Relaxed point defects in Mg2Al2Te2SeS2 (P-3m1)

Each is one defect in a periodic cell, named by the atoms that it adds and removes. Nearby atoms may have rearranged, and its site needn't be the most stable one. Unless it was free, the lattice is the bulk crystal's, which may come from another functional.

Li in place of one Mg atom (Al14LiMg13S14Se7Te14, charge +1), loosely relaxed in r2SCAN+rVV10:
63
Lattice="7.9615 6.8949 0 -1.9904 10.3423 0 0 0 16.2016" pbc="T T T"
Se 4.056 6.996 0.124
Se 1.784 10.438 0.084
Li 0.028 2.669 1.316
Mg 3.773 9.349 1.336
Mg 2.155 12.823 1.341
Mg 6.072 5.66 1.471
Mg -0.141 9.056 1.481
Mg 1.992 5.772 1.582
Mg 6.027 12.551 1.576
S 4.038 4.655 2.809
S 1.938 8.111 2.794
S 3.937 11.489 2.751
S 5.936 14.785 2.832
S 0.049 4.63 2.882
S 1.056 0.94 3.099
S 6.895 7.864 3.109
Al 4.001 11.425 4.913
Al 0.017 4.563 5.036
Al 3.996 4.568 4.977
Al 1.982 7.983 4.953
Al 5.985 14.82 5.006
Al -0.212 11.397 5.247
Al 6.202 7.947 5.267
Te 4.033 9.113 6.141
Te 1.953 12.541 6.143
Te 2.024 5.72 6.284
Te 5.93 12.545 6.297
Te 6.001 5.606 6.363
Te -0.002 9.061 6.354
Te 0.015 2.367 6.602
Te 0.017 4.629 9.949
Te 3.977 4.606 9.918
Te 2.001 8.066 9.918
Te 5.948 8.066 9.95
Te -0.003 11.51 9.94
Te 3.973 11.497 9.908
Te 5.967 14.969 9.919
Al -0.011 2.324 11.211
Al 2.005 5.779 11.207
Al 5.953 5.765 11.198
Al -0.002 9.207 11.193
Al 3.955 9.223 11.234
Al 1.993 12.656 11.198
Al 5.959 12.668 11.17
S 6.009 12.694 13.34
S -0.016 2.339 13.39
S 2.018 5.777 13.384
S 5.946 5.789 13.37
S 0.017 9.24 13.365
S 3.947 9.217 13.415
S 2 12.636 13.372
Mg 4.049 11.543 14.53
Mg 0.006 4.627 14.59
Mg 3.991 4.595 14.575
Mg 1.957 8.054 14.599
Mg -0.042 11.548 14.61
Mg 5.993 15.012 14.554
Mg 5.971 8.066 14.651
Se 4.053 13.815 16.112
Se 2.084 3.518 16.193
Se 0.023 6.865 16.171
Se 5.885 10.378 16.183
Se 5.956 17.199 16.167
